Relaxed surfaces of TiPt3 (Pm-3m)

Miller indices refer to the conventional cell with roughly a = 3.9 Å. A slab's termination, or an adsorbate's site, needn't be the most stable one. Unless it was free, the lattice is the bulk crystal's, which may come from another functional.

A (111) slab (12 Pt and 4 Ti atoms), relaxed in RPBE:
16
Lattice="5.6161 0 0 2.8081 4.8637 0 0 0 21.5783" pbc="T T F"
Pt 4.242 2.449 7.334
Pt 6.99 2.449 7.334
Pt 5.616 4.829 7.334
Ti 0 0 7.508
Ti 5.616 3.242 9.418
Pt 1.408 0.813 9.654
Pt 4.208 0.813 9.654
Pt 2.808 3.237 9.654
Pt 5.616 1.626 11.925
Pt 4.216 4.051 11.925
Pt 7.016 4.051 11.925
Ti 2.808 1.621 12.16
Ti 0 0 14.071
Pt 2.808 0.035 14.245
Pt 1.434 2.414 14.245
Pt 4.182 2.414 14.245

A (111) slab with CO added as an adsorbate (1 C, 1 O, 12 Pt and 4 Ti atoms), relaxed in RPBE with the first 8 atoms held:
18
Lattice="5.6161 0 0 2.8081 4.8637 0 0 0 21.5783" pbc="T T F"
Pt 4.242 2.449 6.084
Pt 6.99 2.449 6.084
Pt 5.616 4.829 6.084
Ti 0 0 6.258
Ti 5.616 3.242 8.168
Pt 1.408 0.813 8.404
Pt 4.208 0.813 8.404
Pt 2.808 3.237 8.404
Pt 5.616 1.595 10.724
Pt 4.206 4.017 10.683
Pt 7.026 4.017 10.683
Ti 2.808 1.56 10.824
Ti 5.616 0.027 12.817
Pt 5.616 4.847 12.955
Pt 1.411 2.4 13.077
Pt 4.205 2.4 13.077
C 2.808 2.501 14.572
O 2.808 2.573 15.753

A (111) slab with CO added as an adsorbate (1 C, 1 O, 12 Pt and 4 Ti atoms), relaxed in RPBE with the first 8 atoms held:
18
Lattice="5.6161 0 0 2.8081 4.8637 0 0 0 21.5783" pbc="T T F"
Pt 4.242 2.449 6.084
Pt 6.99 2.449 6.084
Pt 5.616 4.829 6.084
Ti 0 0 6.258
Ti 5.616 3.242 8.168
Pt 1.408 0.813 8.404
Pt 4.208 0.813 8.404
Pt 2.808 3.237 8.404
Pt 5.621 1.624 10.699
Pt 4.219 4.055 10.7
Pt 7.027 4.056 10.701
Ti 2.812 1.623 10.831
Ti 0.009 0.003 12.791
Pt 2.817 0.015 13.065
Pt 1.424 2.428 13.063
Pt 4.209 2.428 13.065
C 2.821 1.626 14.482
O 2.817 1.624 15.673
